Relaxed point defects in Ba3InIr2O9 (P63/mmc)

Each is one defect in a periodic cell, named by the atoms that it adds and removes. Nearby atoms may have rearranged, and its site needn't be the most stable one. Unless it was free, the lattice is the bulk crystal's, which may come from another functional.

One O vacancy (Ba18In6Ir12O53, net moment 2.1 μB), relaxed in r2SCAN:
89
Lattice="-8.7404 -5.0462 0 8.7404 -5.0462 0 0 0 14.3675" pbc="T T T"
In -2.915 -5.056 0.009
In 0.001 -0.01 0.009
O 2.913 -6.845 1.118
O -2.892 -6.839 1.165
O -1.392 -4.212 1.237
O 1.397 -4.185 1.228
O 4.43 -4.185 1.228
O 7.219 -4.212 1.237
O -0.022 -1.793 1.165
Ba 2.913 -1.744 1.194
Ba 0.019 -6.729 1.265
Ba 5.807 -6.729 1.265
O -7.207 -4.317 1.335
O -4.447 -4.317 1.335
Ir -2.916 -8.404 2.351
Ir -5.827 -3.423 2.404
Ir 0.002 -3.358 2.351
O -1.541 -7.597 3.592
O 1.564 -7.561 3.592
O 4.263 -7.561 3.592
O -4.278 -7.54 3.592
Ba 2.913 -5.051 3.592
Ba -2.866 -5.041 3.592
O 0.007 -4.955 3.592
O 5.82 -4.955 3.592
Ba 8.692 -5.041 3.592
O -1.372 -2.551 3.592
O 1.365 -2.494 3.592
Ir -2.916 -8.404 4.832
Ir -5.827 -3.423 4.78
Ir 0.002 -3.358 4.832
O -7.207 -4.317 5.849
O -4.447 -4.317 5.849
Ba 0.019 -6.729 5.919
Ba 5.807 -6.729 5.919
O -1.392 -4.212 5.947
O 7.219 -4.212 5.947
O -2.892 -6.839 6.019
O 1.397 -4.185 5.956
O 4.43 -4.185 5.956
O -0.022 -1.793 6.019
Ba 2.913 -1.744 5.99
O 2.913 -6.845 6.065
In -2.915 -5.056 7.174
In 2.913 -5.061 7.188
In 0.001 -0.01 7.174
O 0.036 -8.323 8.345
O -2.95 -3.277 8.345
O -7.219 -5.909 8.399
O -4.435 -5.909 8.399
O -1.4 -5.913 8.412
O 1.385 -5.885 8.429
O 4.442 -5.885 8.429
O 7.227 -5.913 8.412
Ba -0.01 -3.37 8.447
Ba 5.837 -3.37 8.447
O 2.913 -3.283 8.373
Ba 2.913 -8.409 8.456
Ir 0 -6.736 9.534
Ir -2.913 -1.69 9.534
Ir 2.913 -1.685 9.536
O -1.367 -7.562 10.776
O 1.375 -7.551 10.776
O -5.827 -5.138 10.776
Ba -2.92 -5.061 10.776
O -0.029 -5.15 10.776
O 5.856 -5.15 10.776
Ba 2.913 -5.041 10.776
O -4.288 -2.504 10.776
O -1.546 -2.516 10.776
O 1.534 -2.493 10.776
O 4.293 -2.493 10.776
Ba 0.006 -0.015 10.776
Ir 0 -6.736 12.017
Ir -2.913 -1.69 12.017
Ir 2.913 -1.685 12.015
Ba 2.913 -8.409 13.096
O -1.4 -5.913 13.14
O 1.385 -5.885 13.123
O 4.442 -5.885 13.123
O 7.227 -5.913 13.14
Ba -0.01 -3.37 13.104
Ba 5.837 -3.37 13.104
O 0.036 -8.323 13.207
O -7.219 -5.909 13.152
O -4.435 -5.909 13.152
O -2.95 -3.277 13.207
O 2.913 -3.283 13.179
In 2.913 -5.061 14.364
